Computed properties of NaBHfO4 (I-4)

This crystal was derived from NaBTiO4 (I-4; itself a constructed crystal) by replacing Ti by Hf.

Method
The geometry is from HSE06 (our DFT code, 420 eV cutoff) under symmetry constraints. Single-point runs followed with PBEsol+SOC (VASP). Values from r2SCAN (our DFT code) follow a separate relaxation.

Computing times, on virtual CPUs of a shared AMD EPYC server
Method | k-points | One run
HSE06 (our DFT code) | 5×5×5 | 48 s on 2 CPUs
HSE06 (VASP) | 3×3×3 | not given
r2SCAN (our DFT code) | 10×10×10 | 1.7 min on 1 CPU
PBEsol+SOC (VASP) | 10×10×10 | not given
TPSS (VASP) | 10×10×10 | not given
HISS (our DFT code) | 3×3×3 | 34 s on 1 CPU
RPA@r2SCAN (VASP) | n/a | not given
HSE06+BSE (VASP) | 7×7×7 | not given
One run is the wall time to compute the 7-atom cell from scratch, at fixed geometry with those k-points, plus any analysis of its bands, orbitals and charges, which differs between methods. Semilocal runs correct the energies, forces and stresses of HSE06 (our DFT code), HSE06 (VASP) and HISS (our DFT code) for a coarse k-mesh, and a single run's time leaves them out. The time of a method with +BSE in its name includes its semilocal bands and screening, but not the run whose gap it borrows. The RPA's time for a cell covers about twenty starts of its program, on the primitive cell and several k-meshes, which count as one run.

Structure
The crystal is tetragonal (I-4). Its primitive cell in JSON:
{"lattice_angstrom": [[-2.5325, 2.5325, 3.752], [2.5325, -2.5325, 3.752], [2.5325, 2.5325, -3.752]], "species": ["B", "O", "O", "O", "O", "Na", "Hf"], "fractional": [[0.25, 0.75, 0.5], [0.2321, 0.6591, 0.1686], [0.3409, 0.5095, 0.573], [0.4905, 0.0635, 0.8314], [0.9365, 0.7679, 0.427], [0.0, 0.0, 0.0], [0.5, 0.5, 0.0]]}

Na has 4 O at 2.38 Å; Hf has 4 O at 1.95 Å; B has 4 O at 1.47 Å.

Properties
Property | HSE06 | r2SCAN | PBEsol+SOC
Band gap (eV) | 5.82 | 4.82 | 4.10
Formation energy (eV/atom) | −2.732 | −2.833 | n/a
Volume per atom (Å³) | 13.75 | 13.61 | n/a
Harmonic-mean electron mass (m_e) | n/a | 0.585 | n/a
Harmonic-mean hole mass (m_e) | n/a | 3.22 | n/a
Highest TO phonon at Γ (cm⁻¹) | 961 | 946 | n/a

In HSE06 the gap is indirect; the conduction edge is mainly O s, Na s and Hf s. Excitons were added by the Bethe-Salpeter equation (HSE06+BSE, in VASP), on r2SCAN bands moved rigidly to the gap of HSE06. In tests, such excitons' binding energies lay 10 to 90% above those of published calculations. The ions are held still. In a polar crystal their screening weakens the real binding, at times severalfold if it is well under 1 eV. The equation's k-mesh and limited bands can put its refractive index 5% off, or 10% near the absorption edge. HSE06's gap is often 1 to 3 eV too narrow in a wide-gap crystal, and about 1 eV in a thin film, which puts the excitons too low by as much, and an index up to 15% too high. In HSE06+BSE, the lowest direct exciton's binding energy is 0.94 eV and the mean refractive index at 589 nm is 1.74. The binding energy counts from the smallest direct gap, and that exciton is dark or weak.

Stability
At 0 K, HSE06 finds no imaginary vibration at the zone centre. The RPA's numerical error is about 5 meV per atom in a crystal with a clear gap and 15 in one without, or at times three times that, so it doesn't resolve smaller differences. In RPA@r2SCAN (VASP), at the HSE06 geometry, this crystal's formation energy from the elements is −2.835 eV/atom.